Relaxed crystal structures

Nd2Ga2Te (R-3m), relaxed in r2SCAN:
{"group": "R-3m", "cell": {"a": 4.29, "c": 24.861}, "sites": [["Nd", "6c", 0, 0, 0.4154], ["Ga", "6c", 0, 0, 0.1782], ["Te", "3a", 0, 0, 0]]}

Nd2Ga2Sb (R-3m), relaxed in r2SCAN:
{"group": "R-3m", "cell": {"a": 4.341, "c": 24.317}, "sites": [["Nd", "6c", 0, 0, 0.4103], ["Ga", "6c", 0, 0, 0.1723], ["Sb", "3a", 0, 0, 0]]}

NaZnAs (P4/nmm), relaxed in r2SCAN:
{"group": "P4/nmm", "origin": 2, "cell": {"a": 4.141, "c": 7.031}, "sites": [["Na", "2c", 0.25, 0.25, 0.351], ["Zn", "2a", 0.75, 0.25, 0], ["As", "2c", 0.25, 0.25, 0.7824]]}

NaZnAs (P4/nmm), relaxed in r2SCANh:
{"group": "P4/nmm", "origin": 2, "cell": {"a": 4.144, "c": 7.042}, "sites": [["Na", "2c", 0.25, 0.25, 0.3515], ["Zn", "2a", 0.75, 0.25, 0], ["As", "2c", 0.25, 0.25, 0.7834]]}

InAsTe3 (P21/m), relaxed in r2SCAN:
{"group": "P2_1/m", "cell": {"a": 7.106, "b": 4.181, "c": 10.519, "beta": 90.56}, "sites": [["In", "2e", 0.0864, 0.25, 0.3298], ["As", "2e", 0.4028, 0.25, 0.7005], ["Te", "2e", 0.0816, 0.25, 0.8342], ["Te", "2e", 0.4324, 0.25, 0.1641], ["Te", "2e", 0.7456, 0.25, 0.4976]]}

InAsTe3 (R3m), relaxed in r2SCAN:
{"group": "R3m", "cell": {"a": 4.184, "c": 30.659}, "sites": [["In", "3a", 0, 0, 0.3918], ["As", "3a", 0, 0, 0.601], ["Te", "3a", 0, 0, -0.0056], ["Te", "3a", 0, 0, 0.7754], ["Te", "3a", 0, 0, 0.2186]]}

LiZnAs (P4/nmm), relaxed in r2SCAN:
{"group": "P4/nmm", "origin": 2, "cell": {"a": 4.009, "c": 6.498}, "sites": [["Li", "2c", 0.25, 0.25, 0.3522], ["Zn", "2a", 0.75, 0.25, 0], ["As", "2c", 0.25, 0.25, 0.7565]]}
